Relaxed structures: Fm-3m Rh(111) on P63/mmc BaAgP(0001)

6 cells of Rh(111) on 2 of BaAgP(0001), with [1-21] along [11-20]; the film is strained by −3.5% and −3.5% in the plane and +2.1% along its normal. The learned potential PET-MAD placed the film on the substrate, for up to three pairs of terminations. DFT then relaxed up to 6 Å on each side of the interface, with the rest of the substrate held and the rest of the film rigid, and the same atoms of each slab alone.

The interface (Ag10Ba10P10Rh36), relaxed in r2SCAN+rVV10:
66
Lattice="4.4837 0 0 0 7.7661 0 0 0 50.4" pbc="T T F"
Ba 4.481 0.079 7.455
Ag 4.481 5.013 9.098
P 2.241 6.474 9.149
Ag 2.243 1.42 9.356
P 4.483 2.541 9.497
Ba 2.24 3.928 11.489
Ba 4.481 7.725 11.517
P 2.242 1.294 13.722
Ag 0 2.589 13.722
P 0 5.177 13.722
Ag 2.242 6.472 13.722
Ba 0 0 15.939
Ba 2.242 3.883 15.939
Ag 2.242 1.294 18.155
P 0 2.589 18.155
Ag 0 5.177 18.155
P 2.242 6.472 18.155
Ba 0 0 20.371
Ba 2.242 3.883 20.371
P 2.242 1.294 22.587
Ag 0 2.589 22.587
P 0 5.177 22.587
Ag 2.242 6.472 22.587
Ba 0 0.04 24.844
Ba 2.241 3.839 24.819
P 2.241 6.435 26.822
P 4.483 2.599 27.02
Ag 0 5.251 27.015
Ag 2.242 1.149 27.226
Ba 2.242 3.921 29.102
Rh 4.432 0.57 31.918
Rh 4.432 3.157 31.916
Rh 4.432 5.747 31.908
Rh 2.185 7.044 31.937
Rh 2.187 1.855 31.954
Rh 2.185 4.461 32.016
Rh 3.679 1.862 34.136
Rh 3.676 7.04 34.125
Rh 1.433 0.566 34.153
Rh 1.436 3.152 34.172
Rh 3.688 4.45 34.151
Rh 1.432 5.751 34.17
Rh 2.927 0.566 36.368
Rh 0.685 1.859 36.38
Rh 2.931 3.155 36.374
Rh 0.688 4.451 36.383
Rh 2.93 5.747 36.373
Rh 0.684 7.041 36.375
Rh 4.429 0.568 38.603
Rh 2.187 1.863 38.603
Rh 4.429 3.157 38.603
Rh 2.187 4.451 38.603
Rh 4.429 5.746 38.603
Rh 2.187 7.04 38.603
Rh 1.437 0.561 40.809
Rh 3.679 1.855 40.809
Rh 1.437 3.15 40.809
Rh 3.679 4.444 40.809
Rh 1.437 5.738 40.809
Rh 3.679 7.033 40.809
Rh 2.933 0.563 43.01
Rh 0.691 1.857 43.01
Rh 2.933 3.151 43.01
Rh 0.691 4.446 43.01
Rh 2.933 5.74 43.01
Rh 0.691 7.034 43.01

The strained slab of Fm-3m Rh(111) alone (Rh36), relaxed in r2SCAN+rVV10:
36
Lattice="4.4837 0 0 0 7.7661 0 0 0 25.6" pbc="T T F"
Rh 4.426 0.562 7.263
Rh 2.184 1.856 7.263
Rh 4.426 3.15 7.263
Rh 2.184 4.445 7.263
Rh 4.426 5.739 7.263
Rh 2.184 7.033 7.263
Rh 1.431 0.562 9.465
Rh 3.673 1.856 9.465
Rh 1.431 3.151 9.465
Rh 3.673 4.445 9.465
Rh 1.431 5.739 9.465
Rh 3.673 7.034 9.465
Rh 2.923 0.562 11.689
Rh 0.681 1.856 11.689
Rh 2.923 3.151 11.689
Rh 0.681 4.445 11.689
Rh 2.923 5.739 11.689
Rh 0.681 7.033 11.689
Rh 4.423 0.562 13.916
Rh 2.181 1.857 13.916
Rh 4.423 3.151 13.916
Rh 2.181 4.446 13.916
Rh 4.423 5.74 13.916
Rh 2.181 7.034 13.916
Rh 1.431 0.555 16.122
Rh 3.673 1.85 16.122
Rh 1.431 3.144 16.122
Rh 3.673 4.438 16.122
Rh 1.431 5.733 16.122
Rh 3.673 7.027 16.122
Rh 2.927 0.557 18.323
Rh 0.685 1.851 18.323
Rh 2.927 3.146 18.323
Rh 0.685 4.44 18.323
Rh 2.927 5.734 18.323
Rh 0.685 7.029 18.323
